Relaxed structures from a DFT study of one Cl2 molecule in amorphous SiOCN with 11% H (modelled as Si40O40N18C10H14)

They can include metastable forms, forms that only their symmetry keeps from distorting, and reference structures, such as a clean host or a free molecule. Many lattices were held, and may come from another functional. Learned potentials proposed many of the starting structures, and made any amorphous part.

A cell of the film with one added Cl2 (10 C, 2 Cl, 14 H, 18 N, 40 O and 40 Si atoms), relaxed in r2SCAN+rVV10:
124
Lattice="11.2097 -0.1051 0.1623 -0.1026 11.5566 -0.0833 0.1609 -0.0828 11.475" pbc="T T T"
H 6.251 1.814 0.177
Si 4.415 4.356 0.152
Si 5.14 7.065 0.181
C 6.141 0.733 0.363
Si 0.532 9.831 0.441
O 11.199 1.15 0.506
O 10.265 9.054 0.45
Si 3.442 9.273 0.482
Si 8.216 7.205 0.6
N 1.829 8.716 0.61
C 6.681 6.164 0.74
Si 7.911 0.323 0.947
Si 4.333 0.579 0.952
H 0.305 3.713 1.035
O 4.485 8.197 1.126
O 8.799 1.672 1.308
O 3.822 10.626 1.319
H 1.667 8.14 1.439
Si 10.387 1.673 1.782
N 0.034 3.24 1.894
N 4.836 4.253 1.896
O 0.5 10.411 1.992
O 8.852 7.194 2.061
O 4.055 1.699 2.163
O 7.769 10.929 2.196
Si 6.14 5.353 2.292
N 7.61 4.635 2.843
Si 4.483 3.022 3.101
Si 8.744 5.942 3.077
N 10.479 0.729 3.201
O 10.155 5.235 3.173
Si 11.178 4.033 3.473
O 5.784 6.474 3.453
Si 10.871 10.698 3.482
O 6.869 8.906 3.576
Si 7.895 10.162 3.614
O 5.937 2.781 3.836
O 8.392 2.07 3.943
O 1.14 5.059 3.937
H 0.721 7.929 3.852
N 9.54 9.618 3.875
Si 7.436 3.374 4.004
Cl 3.329 9.129 4.266
Si 6.678 7.504 4.372
Si 9.852 1.627 4.492
H 2.369 3.002 4.537
O 10.753 2.971 4.635
C 8.42 6.859 4.581
C 3.407 3.307 4.736
O 0.556 10.925 4.731
C 0.258 7.706 4.824
Cl 4.16 10.856 4.753
Si 9.668 8.216 4.935
O 7.426 11.043 4.925
H 3.815 2.453 5.31
Si 0.592 5.918 5.266
N 7.875 4.052 5.508
H 0.765 8.367 5.543
Si 8.694 5.551 5.788
O 5.908 7.797 5.763
N 9.793 0.635 5.879
O 4.097 5.989 6.012
Si 3.179 4.642 6.184
N 10.356 5.249 6.192
Si 8.203 0.201 6.31
O 1.734 5.437 6.316
Si 11.286 -0.103 6.38
O 9.164 8.662 6.436
O 7.394 1.581 6.651
O 0.823 1.298 6.837
Si 4.846 7.19 6.822
Si 7.766 3.144 6.956
O 7.939 6.123 7.072
O 0.047 10.439 7.32
O 8.25 10.815 7.537
O 3.332 3.857 7.645
O 4.133 8.446 7.566
H 3.236 11.328 7.581
Si 10.499 4.486 7.727
H 1.587 7.658 7.8
Si 8.621 9.247 7.841
N 9.189 3.386 7.91
N 6.56 3.882 7.937
O 0.556 3.656 7.975
O 5.496 6.352 8.03
Si 6.88 5.559 8.14
Si 0.61 2.059 8.277
O 7.182 8.728 8.445
N 3.152 10.878 8.485
C 1.642 8.32 8.67
Si 0.292 9.57 8.738
O 10.552 5.718 8.82
Si 3.278 9.196 8.753
O 4.765 2.117 9.005
Si 3.313 2.92 9.011
N 2.068 1.723 9.075
C 9.798 8.702 9.197
Si 6.158 2.885 9.272
O 7.507 1.933 9.439
N 10.416 1.542 9.461
Si 9.015 2.617 9.473
C 7.75 6.187 9.578
Si 9.54 6.731 9.572
H 1.5 7.69 9.562
Si 2.493 0.22 9.841
Si 7.035 7.864 9.804
O 5.509 7.716 10.232
C 0.767 10.76 10.209
O 3.721 9.392 10.343
N 6 3.904 10.649
Si 10.678 0.341 10.697
H 6.266 0.22 10.821
C 3.095 3.607 10.761
N 8.808 3.78 10.764
H 2.397 4.454 10.769
Si 7.417 4.883 10.871
Si 9.263 9.427 10.852
O 3.444 0.668 11.136
H 9.661 4.26 11.053
N 9.055 11.123 11.071
O 9.686 6.515 11.213
N 7.86 8.532 11.229
H 2.599 2.768 11.251
O 4.182 5.852 11.458

A cell of the film with one added Cl2 (10 C, 2 Cl, 14 H, 18 N, 40 O and 40 Si atoms), relaxed in r2SCAN+rVV10:
124
Lattice="11.2097 -0.1051 0.1623 -0.1026 11.5566 -0.0833 0.1609 -0.0828 11.475" pbc="T T T"
Si 4.419 4.357 0.147
H 6.247 1.798 0.156
Si 5.141 7.064 0.182
C 6.14 0.719 0.356
Si 0.525 9.83 0.445
O 11.192 1.156 0.505
O 10.256 9.057 0.458
Si 3.433 9.262 0.48
Si 8.217 7.207 0.6
N 1.82 8.711 0.608
C 6.683 6.165 0.737
Si 7.911 0.321 0.945
Si 4.333 0.584 0.943
H 0.285 3.723 1.035
O 4.48 8.195 1.131
O 8.795 1.671 1.31
O 3.81 10.624 1.321
H 1.656 8.12 1.425
Si 10.383 1.675 1.784
N 0.026 3.245 1.895
N 4.84 4.261 1.89
O 0.512 10.416 1.992
O 4.05 1.723 2.127
O 8.854 7.194 2.059
O 7.785 10.919 2.185
Si 6.145 5.354 2.289
N 7.616 4.636 2.84
Si 4.486 3.027 3.092
Si 8.747 5.945 3.079
N 10.485 0.73 3.201
O 10.159 5.242 3.179
Si 11.18 4.036 3.475
O 5.793 6.474 3.451
Si 10.884 10.7 3.484
O 6.895 8.897 3.563
Si 7.916 10.155 3.604
O 5.942 2.782 3.822
O 8.4 2.071 3.944
O 1.144 5.062 3.934
H 0.773 7.954 3.89
N 9.56 9.613 3.869
Si 7.44 3.373 4
Cl 4.215 10.788 4
Si 6.682 7.507 4.371
Si 9.859 1.627 4.494
H 2.367 3.014 4.511
O 10.76 2.972 4.638
C 8.427 6.862 4.584
C 3.406 3.306 4.72
O 0.571 10.923 4.732
C 0.279 7.713 4.842
Si 9.684 8.217 4.936
O 7.454 11.037 4.911
H 3.802 2.44 5.284
Si 0.604 5.919 5.267
N 7.88 4.054 5.505
H 0.766 8.359 5.589
O 5.875 7.817 5.741
Si 8.702 5.551 5.787
N 9.805 0.633 5.879
Cl 4.535 11.423 5.856
O 4.109 5.971 6.012
Si 0.087 0 6.218
Si 3.186 4.627 6.175
N 10.364 5.251 6.192
Si 8.212 0.199 6.303
O 1.743 5.428 6.316
O 9.172 8.664 6.435
O 7.412 1.582 6.648
O 0.832 1.296 6.839
Si 4.84 7.186 6.816
Si 7.772 3.146 6.952
O 7.945 6.124 7.07
O 0.06 10.437 7.323
O 8.25 10.814 7.532
O 3.336 3.837 7.635
O 4.1 8.426 7.563
H 3.035 11.269 7.582
Si 10.505 4.488 7.727
H 1.563 7.627 7.835
Si 8.62 9.246 7.838
N 9.192 3.392 7.909
N 6.564 3.883 7.933
O 0.559 3.656 7.979
O 5.508 6.364 8.024
Si 6.885 5.56 8.136
Si 0.611 2.058 8.278
O 7.18 8.727 8.441
N 3.12 10.859 8.505
C 1.625 8.303 8.694
Si 0.286 9.568 8.745
O 10.554 5.721 8.82
Si 3.259 9.176 8.763
O 4.773 2.106 9.004
Si 3.319 2.905 9.004
N 2.066 1.715 9.08
C 9.793 8.703 9.198
Si 6.162 2.885 9.268
O 7.511 1.933 9.436
N 10.416 1.541 9.459
Si 9.018 2.619 9.47
C 7.751 6.187 9.576
Si 9.539 6.732 9.571
H 1.475 7.69 9.596
Si 7.034 7.863 9.802
Si 2.474 0.212 9.854
O 5.509 7.716 10.233
C 0.752 10.757 10.219
O 3.724 9.385 10.346
N 6.003 3.903 10.644
Si 10.671 0.342 10.698
H 6.267 0.192 10.821
C 3.103 3.601 10.752
N 8.812 3.781 10.762
H 2.403 4.447 10.755
Si 7.42 4.883 10.869
Si 9.259 9.429 10.852
H 9.665 4.264 11.047
O 3.441 0.655 11.134
N 9.048 11.125 11.065
H 2.606 2.767 11.247
O 9.687 6.517 11.212
N 7.857 8.532 11.228
O 4.184 5.853 11.451

A cell of the film with one added Cl2 (10 C, 2 Cl, 14 H, 18 N, 40 O and 40 Si atoms), relaxed in r2SCAN+rVV10:
124
Lattice="11.5978 0.2171 0.1081 0.2184 11.4868 0.0479 0.108 0.0469 11.7764" pbc="T T T"
O 9.182 3.058 0.125
Si 4.716 10.02 0.147
N 6.41 10.631 0.147
Si 2.883 4.276 0.175
Si 7.204 6.716 0.238
O 1.507 5.138 0.376
Si 4.399 6.962 0.361
O 4.77 1.937 0.675
N 8.32 5.528 0.765
O 11.509 2.347 0.926
Si 6.092 2.788 1.068
O 5.861 6.911 1.158
O 3.063 7.167 1.203
O 7.142 1.56 1.366
Si 0.529 5.576 1.622
O 4.036 9.78 1.606
Si 7.111 11.437 1.584
O 3.206 3.754 1.679
O 11.713 7.375 1.769
N 10.843 4.676 2.011
O 8.606 10.886 2.058
Si 9.172 5.1 2.18
O 5.8 3.833 2.302
Si 11.371 3.067 2.425
O 8.389 3.79 2.775
Si 2.78 6.876 2.764
O 10.833 9.464 2.85
O 6.115 11.241 2.862
O 1.236 2.792 3.043
Si 0.365 8.1 3.006
O 8.164 8.596 3.05
Si 2.421 3.927 3.082
C 1.599 5.519 3.094
Si 9.247 9.83 3.115
O 9.243 6.312 3.249
N 2.102 8.436 3.21
Si 3.514 9.522 3.163
O 4.616 1.95 3.326
O 4.247 6.427 3.277
H 2.472 0.385 3.437
O 10.361 2.44 3.545
H 5.866 9.194 3.5
Si 5.072 3.449 3.72
Si 4.84 0.462 3.862
Si 8.229 7.283 4.031
C 3.379 11.162 3.961
Si 8.89 2.973 4.102
C 5.028 8.841 4.107
N 3.584 4.063 4.333
N 6.839 6.355 4.436
Si 5.238 7.057 4.404
H 8.003 0.646 4.48
O 11.638 7.44 4.506
Si 0.776 5.767 4.697
O 9.365 10.329 4.679
C 8.134 1.57 5.039
N 6.145 3.578 5.046
H 3.071 11.045 5.007
H 5.102 9.377 5.064
O 5.533 0.729 5.32
N 8.749 4.254 5.296
O 11.385 4.792 5.324
O 8.839 7.914 5.386
Si 7.169 4.941 5.514
Si 3.492 5.09 5.746
H 8.931 1.349 5.767
Si 6.485 1.994 5.793
O 1.976 5.711 5.822
N 4.528 6.48 5.859
Si 9.387 9.331 5.975
Si 10.072 4.611 6.275
H 11.799 8.712 6.402
O 9.76 6.055 6.875
O 6.493 8.114 6.918
O 3.986 4.187 7.012
C 10.88 8.839 6.976
O 8.32 9.92 7.08
Cl 1.355 0.389 7.233
Si 5.533 6.816 7.197
N 6.091 2.327 7.437
O 10.144 3.449 7.44
C 6.701 5.353 7.354
Si 5.468 3.95 7.697
Si 10.316 7.255 7.827
H 11.066 9.579 7.766
Si 7.54 8.802 7.981
O 4.731 7.299 8.553
N 11.457 6.357 8.785
C 8.749 7.623 8.771
Si 6.638 1.64 8.931
Si 9.492 3.196 8.936
Si 7.814 5.961 8.902
H 0.781 6.534 8.856
Cl 2.727 11.526 8.968
O 8.052 2.454 9.073
H 11.507 2.021 9.318
O 5.127 4.118 9.264
O 7.373 11.633 9.253
N 6.592 9.25 9.363
C 9.041 4.824 9.724
Si 5.598 7.919 9.821
H 9.775 10.607 9.75
O 5.333 1.661 9.909
N 10.683 2.288 9.855
H 2.628 3.057 9.988
Si 10.619 5.74 10.166
C 6.599 6.37 10.312
Si 7.386 10.443 10.376
Si 9.217 8.231 10.532
C 9.247 10.079 10.55
Si 5.604 4.861 10.608
N 2.988 2.894 10.929
Si 4.183 1.616 11.049
O 11.347 4.56 11.018
O 10.362 7.14 11.018
N 4.682 8.466 11.156
N 3.878 11.413 11.21
Si 10.843 3.029 11.398
Si 8.308 4.287 11.378
N 4.227 5.426 11.446
N 6.667 3.775 11.473
H 9.62 10.44 11.516
H 2.909 11.333 11.525
O 8.105 8.148 11.762

A cell of the film with one added Cl2 (10 C, 2 Cl, 14 H, 18 N, 40 O and 40 Si atoms), relaxed in r2SCAN+rVV10:
124
Lattice="11.5978 0.2171 0.1081 0.2184 11.4868 0.0479 0.108 0.0469 11.7764" pbc="T T T"
O 9.178 3.051 0.12
Si 2.882 4.269 0.172
Si 7.204 6.711 0.241
Si 4.722 10.016 0.158
N 6.413 10.633 0.152
O 1.507 5.133 0.375
Si 4.402 6.955 0.369
O 4.775 1.925 0.67
N 8.322 5.522 0.762
O 11.507 2.349 0.928
Si 6.091 2.788 1.067
O 5.864 6.895 1.167
O 3.063 7.162 1.207
O 7.143 1.563 1.371
Si 0.53 5.576 1.621
O 4.047 9.766 1.614
Si 7.115 11.439 1.587
O 3.199 3.737 1.673
O 11.715 7.376 1.769
N 10.842 4.677 2.013
O 8.611 10.89 2.06
Si 9.171 5.101 2.18
O 5.798 3.846 2.29
Si 11.368 3.068 2.428
O 8.386 3.792 2.776
Si 2.78 6.878 2.768
O 10.829 9.461 2.854
O 6.12 11.241 2.865
O 1.232 2.793 3.048
Si 0.363 8.099 3.008
Si 2.42 3.924 3.08
C 1.601 5.518 3.093
O 8.158 8.601 3.052
Si 9.245 9.832 3.118
O 9.237 6.316 3.245
N 2.099 8.438 3.217
Si 3.511 9.529 3.169
H 2.497 0.402 3.313
O 4.639 1.959 3.311
O 4.247 6.437 3.285
O 10.356 2.442 3.546
H 5.858 9.229 3.554
Si 5.078 3.46 3.712
Si 4.837 0.469 3.851
C 3.365 11.195 3.91
Si 8.223 7.287 4.03
Si 8.885 2.974 4.102
C 5.011 8.855 4.136
N 3.586 4.063 4.328
N 6.834 6.361 4.439
Si 5.234 7.068 4.415
H 7.988 0.65 4.463
O 11.637 7.435 4.505
Si 0.777 5.763 4.696
O 9.361 10.33 4.683
H 3.008 11.136 4.944
C 8.123 1.569 5.029
N 6.145 3.584 5.042
H 5.049 9.376 5.104
O 5.514 0.736 5.318
N 8.746 4.254 5.297
O 11.384 4.789 5.323
O 8.835 7.913 5.386
Si 7.167 4.947 5.516
Si 3.494 5.089 5.744
H 8.917 1.338 5.756
Si 6.476 1.996 5.786
O 1.977 5.705 5.82
N 4.527 6.478 5.865
Si 9.381 9.33 5.977
Si 10.071 4.611 6.274
H 11.788 8.702 6.395
O 9.761 6.054 6.876
O 6.489 8.116 6.924
O 3.986 4.18 7.008
C 10.873 8.835 6.973
Cl 2.753 9.674 7.118
O 8.315 9.92 7.084
Si 5.527 6.819 7.205
N 6.094 2.329 7.433
O 10.149 3.448 7.44
C 6.7 5.356 7.355
Si 5.47 3.951 7.695
Si 10.316 7.254 7.828
H 11.073 9.573 7.762
Si 7.539 8.801 7.986
O 4.734 7.291 8.566
N 11.459 6.358 8.787
C 8.749 7.621 8.773
Si 6.64 1.636 8.924
Si 9.491 3.197 8.935
Si 7.813 5.961 8.903
H 0.779 6.542 8.863
Cl 3.307 10.564 8.895
O 8.057 2.447 9.069
H 11.533 2.088 9.322
O 5.122 4.12 9.261
O 7.371 11.631 9.256
N 6.601 9.244 9.374
C 9.04 4.822 9.723
Si 5.6 7.917 9.829
H 9.778 10.604 9.758
O 5.327 1.664 9.893
N 10.689 2.291 9.853
H 2.694 3.088 9.959
Si 10.617 5.741 10.166
C 6.601 6.366 10.316
Si 7.387 10.441 10.381
Si 9.214 8.229 10.536
Si 5.603 4.86 10.607
C 9.248 10.078 10.556
N 2.994 2.888 10.915
Si 4.19 1.607 11.043
O 11.345 4.561 11.02
O 10.361 7.139 11.021
N 4.694 8.46 11.172
N 3.893 11.401 11.195
Si 10.84 3.032 11.401
Si 8.306 4.284 11.376
N 4.225 5.422 11.447
H 2.9 11.297 11.413
N 6.666 3.769 11.467
H 9.621 10.436 11.523
O 8.104 8.144 11.768

A cell of the film with one added Cl2 (10 C, 2 Cl, 14 H, 18 N, 40 O and 40 Si atoms), relaxed in r2SCAN+rVV10:
124
Lattice="11.5978 0.2171 0.1081 0.2184 11.4868 0.0479 0.108 0.0469 11.7764" pbc="T T T"
O 9.18 3.062 0.117
Si 4.703 10.042 0.13
N 6.404 10.641 0.144
Si 2.886 4.28 0.174
Si 7.203 6.725 0.236
O 1.509 5.142 0.375
Si 4.398 6.973 0.358
O 4.767 1.93 0.677
N 8.321 5.535 0.763
O 11.509 2.359 0.925
Si 6.087 2.788 1.065
O 5.86 6.92 1.156
O 3.063 7.178 1.202
O 7.142 1.565 1.364
Si 0.53 5.581 1.619
O 4.024 9.8 1.591
Si 7.107 11.442 1.581
O 3.203 3.753 1.678
O 11.713 7.38 1.766
N 10.843 4.682 2.011
O 8.604 10.89 2.052
Si 9.171 5.107 2.178
O 5.796 3.831 2.301
Si 11.37 3.073 2.426
O 8.389 3.796 2.773
Si 2.78 6.881 2.761
O 10.832 9.469 2.847
O 6.116 11.248 2.865
O 1.234 2.798 3.05
Si 0.365 8.105 3.002
O 8.166 8.599 3.044
Si 2.42 3.931 3.081
C 1.599 5.524 3.092
Si 3.514 9.528 3.148
Si 9.246 9.835 3.108
O 9.244 6.317 3.249
N 2.101 8.44 3.209
O 4.609 1.951 3.331
O 4.245 6.424 3.273
H 5.867 9.166 3.442
H 2.465 0.383 3.474
O 10.36 2.446 3.546
Si 5.069 3.45 3.72
Si 4.841 0.464 3.866
Si 8.228 7.288 4.028
C 3.383 11.156 3.973
Si 8.888 2.979 4.101
C 5.037 8.839 4.076
N 3.581 4.067 4.333
N 6.839 6.358 4.432
Si 5.238 7.059 4.395
H 8 0.653 4.478
O 11.638 7.446 4.503
Si 0.777 5.773 4.693
O 9.361 10.336 4.673
C 8.132 1.577 5.037
N 6.144 3.583 5.044
H 5.144 9.394 5.019
H 3.091 11.013 5.021
O 5.531 0.736 5.326
N 8.748 4.26 5.295
O 11.387 4.795 5.32
O 8.835 7.922 5.383
Si 7.168 4.948 5.511
Si 3.492 5.098 5.743
H 8.931 1.353 5.764
Si 6.485 2.002 5.795
O 1.975 5.718 5.82
N 4.527 6.49 5.853
Si 9.383 9.339 5.969
Si 10.072 4.622 6.27
H 11.797 8.723 6.397
O 9.764 6.068 6.865
O 6.491 8.125 6.911
Cl 1.607 1.258 7.026
O 3.987 4.196 7.009
C 10.878 8.849 6.971
O 8.318 9.929 7.075
Si 5.532 6.826 7.192
C 6.701 5.363 7.35
N 6.096 2.34 7.439
O 10.151 3.462 7.438
Si 5.468 3.961 7.696
Si 10.316 7.264 7.824
H 11.058 9.59 7.763
Si 7.538 8.811 7.977
O 4.731 7.308 8.547
Cl 2.612 0.428 8.58
N 11.454 6.366 8.784
C 8.747 7.632 8.766
Si 6.649 1.652 8.931
Si 9.5 3.209 8.934
Si 7.811 5.97 8.899
H 0.784 6.529 8.851
O 8.071 2.45 9.069
O 7.363 11.636 9.24
H 11.546 2.113 9.314
O 5.12 4.138 9.26
N 6.591 9.256 9.36
C 9.038 4.833 9.722
H 9.769 10.621 9.748
N 10.702 2.308 9.85
Si 5.596 7.926 9.819
O 5.364 1.701 9.925
H 2.666 3.082 9.975
Si 10.613 5.754 10.166
C 6.598 6.378 10.31
Si 7.378 10.453 10.373
Si 9.211 8.244 10.528
C 9.24 10.092 10.546
Si 5.601 4.87 10.608
N 2.998 2.903 10.923
Si 4.19 1.615 11.042
O 11.342 4.578 11.024
O 10.359 7.156 11.014
N 4.676 8.474 11.151
N 3.901 11.415 11.151
H 2.897 11.292 11.291
Si 10.844 3.044 11.399
Si 8.305 4.294 11.377
N 4.225 5.436 11.446
N 6.663 3.784 11.474
H 9.612 10.452 11.514
O 8.102 8.157 11.76

A cell of the film with one added Cl2 (10 C, 2 Cl, 14 H, 18 N, 40 O and 40 Si atoms), relaxed in r2SCAN+rVV10:
124
Lattice="11.5978 0.2171 0.1081 0.2184 11.4868 0.0479 0.108 0.0469 11.7764" pbc="T T T"
Si 4.687 10.032 0.148
Si 2.889 4.25 0.174
Si 7.194 6.702 0.243
N 6.396 10.625 0.169
O 1.511 5.112 0.383
Si 4.391 6.954 0.369
O 4.778 1.898 0.681
N 8.321 5.51 0.76
O 11.516 2.366 0.937
Si 6.088 2.767 1.066
O 5.854 6.886 1.166
O 3.05 7.153 1.205
O 7.149 1.551 1.371
Si 0.535 5.571 1.623
O 4.053 9.755 1.624
Si 7.109 11.426 1.592
O 3.2 3.717 1.677
O 11.716 7.368 1.77
N 10.842 4.675 2.018
O 8.611 10.882 2.057
Si 9.17 5.099 2.182
O 5.8 3.822 2.294
Si 11.374 3.07 2.444
O 8.392 3.784 2.774
Si 2.778 6.875 2.767
O 10.828 9.455 2.858
O 6.132 11.237 2.888
Si 0.366 8.096 3.006
O 8.157 8.595 3.049
O 1.234 2.791 3.066
Si 2.425 3.919 3.082
C 1.605 5.512 3.095
Si 9.244 9.826 3.115
O 9.235 6.312 3.247
N 2.1 8.432 3.219
Si 3.515 9.52 3.169
O 4.628 1.942 3.332
O 4.246 6.429 3.279
H 2.482 0.385 3.438
H 5.861 9.206 3.534
O 10.361 2.439 3.556
Si 5.079 3.442 3.717
Si 4.848 0.457 3.877
Si 8.22 7.284 4.03
C 3.381 11.162 3.971
Si 8.888 2.973 4.106
C 5.02 8.841 4.131
N 3.591 4.058 4.328
N 6.833 6.353 4.435
Si 5.233 7.057 4.41
H 7.997 0.65 4.471
O 11.64 7.433 4.507
Si 0.781 5.762 4.695
O 9.351 10.328 4.679
C 8.135 1.568 5.037
N 6.149 3.577 5.046
H 3.066 11.044 5.015
H 5.083 9.366 5.095
O 5.528 0.738 5.343
N 8.746 4.257 5.297
O 11.384 4.79 5.316
O 8.826 7.913 5.388
Si 7.165 4.945 5.514
Si 3.496 5.079 5.743
H 8.934 1.337 5.76
Si 6.495 1.998 5.8
O 1.977 5.692 5.824
N 4.523 6.472 5.862
Si 9.367 9.334 5.976
Si 10.072 4.625 6.265
H 11.781 8.721 6.403
O 9.765 6.064 6.874
O 6.474 8.117 6.92
O 3.991 4.166 7.002
C 10.862 8.851 6.976
O 8.298 9.92 7.081
Si 5.521 6.816 7.202
N 6.134 2.347 7.45
O 10.16 3.464 7.435
C 6.698 5.359 7.352
Si 5.474 3.956 7.698
Si 10.305 7.269 7.83
H 11.046 9.59 7.768
Si 7.519 8.805 7.986
O 4.716 7.287 8.558
N 11.447 6.37 8.791
C 8.733 7.626 8.771
Si 6.659 1.639 8.941
Si 9.502 3.214 8.924
Si 7.799 5.967 8.901
H 0.75 6.581 8.894
O 8.129 2.375 9.092
O 7.323 11.612 9.246
H 11.681 2.561 9.31
O 5.109 4.144 9.255
N 6.568 9.238 9.369
C 9.029 4.824 9.718
H 9.69 10.576 9.707
N 10.812 2.383 9.82
Si 5.577 7.91 9.83
Cl 0.463 11.346 9.85
O 5.362 1.727 9.915
H 2.79 3.116 9.938
Cl 1.32 9.477 10.029
Si 10.594 5.768 10.168
C 6.592 6.362 10.316
Si 7.341 10.437 10.388
Si 9.185 8.24 10.539
C 9.193 10.079 10.541
Si 5.596 4.854 10.612
N 3.013 2.883 10.907
H 2.967 11.185 10.929
Si 4.199 1.576 11.048
O 11.329 4.605 11.038
O 10.338 7.157 11.023
N 4.666 8.454 11.167
N 3.937 11.393 11.158
Si 10.861 3.075 11.426
Si 8.301 4.273 11.373
N 6.663 3.76 11.468
N 4.222 5.415 11.454
H 9.603 10.469 11.48
O 8.088 8.137 11.779
O 9.292 3.074 11.863

A cell of the film with one added Cl2 (10 C, 2 Cl, 14 H, 18 N, 40 O and 40 Si atoms), relaxed in r2SCAN+rVV10:
124
Lattice="11.5978 0.2171 0.1081 0.2184 11.4868 0.0479 0.108 0.0469 11.7764" pbc="T T T"
O 9.171 3.075 0.141
Cl 0.426 10.627 0.072
Si 2.884 4.254 0.207
Si 4.704 10.033 0.18
N 6.409 10.636 0.189
Si 7.189 6.731 0.267
O 1.508 5.117 0.417
Si 4.383 6.966 0.396
O 4.782 1.895 0.713
N 8.312 5.546 0.791
O 11.506 2.424 0.944
Si 6.09 2.774 1.094
O 5.848 6.913 1.19
O 3.048 7.165 1.242
O 7.156 1.56 1.397
Si 7.121 11.435 1.615
O 3.199 3.717 1.709
Si 0.535 5.582 1.656
O 4.098 9.743 1.666
Cl 1.341 11.22 1.726
O 11.731 7.384 1.804
N 10.835 4.705 2.057
O 8.623 10.886 2.078
Si 9.164 5.126 2.21
O 5.791 3.814 2.33
Si 11.362 3.094 2.457
O 8.381 3.814 2.803
Si 2.783 6.87 2.805
O 10.808 9.427 2.922
O 6.149 11.24 2.915
O 1.222 2.797 3.088
Si 2.419 3.918 3.111
C 1.605 5.513 3.128
Si 0.37 8.092 3.055
O 8.132 8.612 3.087
Si 3.526 9.513 3.201
Si 9.232 9.831 3.152
O 9.232 6.339 3.276
O 4.253 6.42 3.305
N 2.113 8.422 3.274
O 4.618 1.931 3.376
H 2.499 0.419 3.642
O 10.349 2.454 3.565
H 5.87 9.2 3.566
Si 5.071 3.436 3.752
Si 4.875 0.45 3.917
Si 8.884 2.992 4.126
Si 8.212 7.298 4.064
C 3.414 11.141 4.055
C 5.029 8.838 4.163
N 3.583 4.052 4.361
Si 5.233 7.054 4.437
H 8.015 0.663 4.517
N 6.833 6.358 4.469
O 11.643 7.426 4.551
Si 0.78 5.754 4.731
O 9.334 10.351 4.711
C 8.144 1.589 5.071
N 6.145 3.582 5.076
H 5.095 9.355 5.13
H 3.164 10.95 5.107
N 8.744 4.27 5.324
O 5.558 0.732 5.375
O 11.383 4.783 5.353
O 8.821 7.932 5.418
Si 7.163 4.951 5.544
H 8.95 1.377 5.792
Si 6.502 2.009 5.833
Si 3.492 5.079 5.774
O 1.974 5.69 5.861
N 4.518 6.475 5.889
Si 9.357 9.354 6.005
Si 10.066 4.628 6.3
H 11.772 8.738 6.422
O 9.762 6.077 6.89
O 6.471 8.126 6.946
O 3.985 4.173 7.037
C 10.857 8.867 7
O 8.291 9.938 7.112
Si 5.518 6.823 7.228
C 6.694 5.367 7.382
N 6.108 2.349 7.474
O 10.142 3.471 7.471
Si 5.468 3.963 7.73
Si 10.298 7.278 7.849
H 11.04 9.604 7.795
Si 7.514 8.816 8.011
O 4.713 7.304 8.581
N 11.44 6.39 8.813
C 8.729 7.64 8.793
Si 7.795 5.978 8.931
H 0.765 6.561 8.888
Si 6.645 1.658 8.968
Si 9.49 3.225 8.966
O 8.074 2.446 9.115
H 11.563 2.193 9.348
O 5.106 4.151 9.288
O 7.341 11.638 9.273
N 6.566 9.256 9.394
C 9.024 4.848 9.75
H 9.744 10.648 9.791
O 5.349 1.725 9.942
N 10.705 2.338 9.876
Si 5.574 7.924 9.855
H 2.763 3.106 9.981
Si 10.595 5.781 10.193
C 6.583 6.379 10.343
Si 7.35 10.456 10.405
Si 5.59 4.868 10.643
Si 9.188 8.256 10.555
C 9.212 10.101 10.574
N 3.008 2.88 10.946
O 10.344 7.18 11.043
H 2.969 11.178 10.975
Si 4.197 1.578 11.082
O 11.328 4.616 11.054
N 4.659 8.466 11.19
N 3.944 11.386 11.181
Si 10.834 3.083 11.423
Si 8.292 4.306 11.407
N 6.656 3.781 11.505
N 4.215 5.424 11.487
H 9.549 10.454 11.555
O 8.083 8.165 11.788
